Crystal record: Zn2V3MnO8 (R-3m)

The starting structure is a guess, made by putting other elements into another crystal's structure, and relaxing or resizing it with learned potentials.

How was it computed?
PBEsol: plane-wave DFT (VASP), gave the structure
MACE-MPA-0: machine-learned potential, relaxed for itself
r2SCAN: meta-GGA DFT (GPAW), at the PBEsol geometry

Computing times, on virtual CPUs of a shared Intel Xeon server
Method | k-points | One run
PBEsol (VASP) | 7×7×7 | not given
r2SCAN (GPAW) | 7×7×7 | 17 min on 8 CPUs
HSE06 (VASP) | 4×4×4 | not given
MACE-MPA-0 | n/a | under 1 s on 1 CPU
PBEsol+DMFT (w2dynamics) | 8×8×8 | not given
One run is the wall time to compute the 14-atom cell from scratch, at fixed geometry with those k-points, plus any analysis of its bands, orbitals and charges, which differs between methods. DMFT's k-points and times are for primitive cells, which can have fewer atoms, and one run covers its bands and all the iterations of its loop.

A machine-learned potential finds that this structure, once disturbed, distorts and gains at least 7 meV per atom. The formation energy's elemental references include antiferromagnetic fcc Mn. The density of states is a broadened average over interpolated bands, and can be 20% or more from the value at the Fermi level itself. Bulk Zn2V3MnO8 was computed with parallel spins. At its relaxed geometry under PBEsol, one antiparallel start ends within 15 meV per magnetic atom, so the true order is left open.

Where are the atoms?
Trigonal, R-3m (No. 166, hexagonal axes), with a = 5.822 Å, c = 14.876 Å
O 6c (0, 0, 0.2409), 18h (0.1529, 0.3057, 0.0878)
V 9d (0, 1/2, 1/2)
Mn 3a (0, 0, 0)
Zn 6c (0, 0, 0.3734)

What does the calculation predict?
Method | Formation energy (eV/atom) | Spin moment per atom (μB) | Volume per atom (Å³) | Density of states within 0.4 eV of E_F (states/eV per atom)
PBEsol | −1.999 | 0.69 | 10.40 | 0.60
MACE-MPA-0 | n/a | n/a | 11.25 | n/a
r2SCAN | n/a | 0.71 | n/a | 0.43

It has no band gap in PBEsol, and the states at the Fermi level are mainly V d. Dynamical mean-field theory (PBEsol+DMFT in w2dynamics; U = 6.8 eV and J = 0.76 eV on Mn d; U = 5.8 eV and J = 0.64 eV on V d; a static U of 8 eV on O p) describes the paramagnet at 600 K. Such results depend on U and J, and some true Mott insulators stay metals. The paramagnet is a metal whose carriers scatter off the localised d electrons of Mn, so no mass enhancement is given. It has unscreened d moments of up to 4.6 μB.

What is known of its stability?
At 0 K, MACE-MPA-0 finds it unstable, with imaginary vibration at the zone centre (down to 211i cm⁻¹).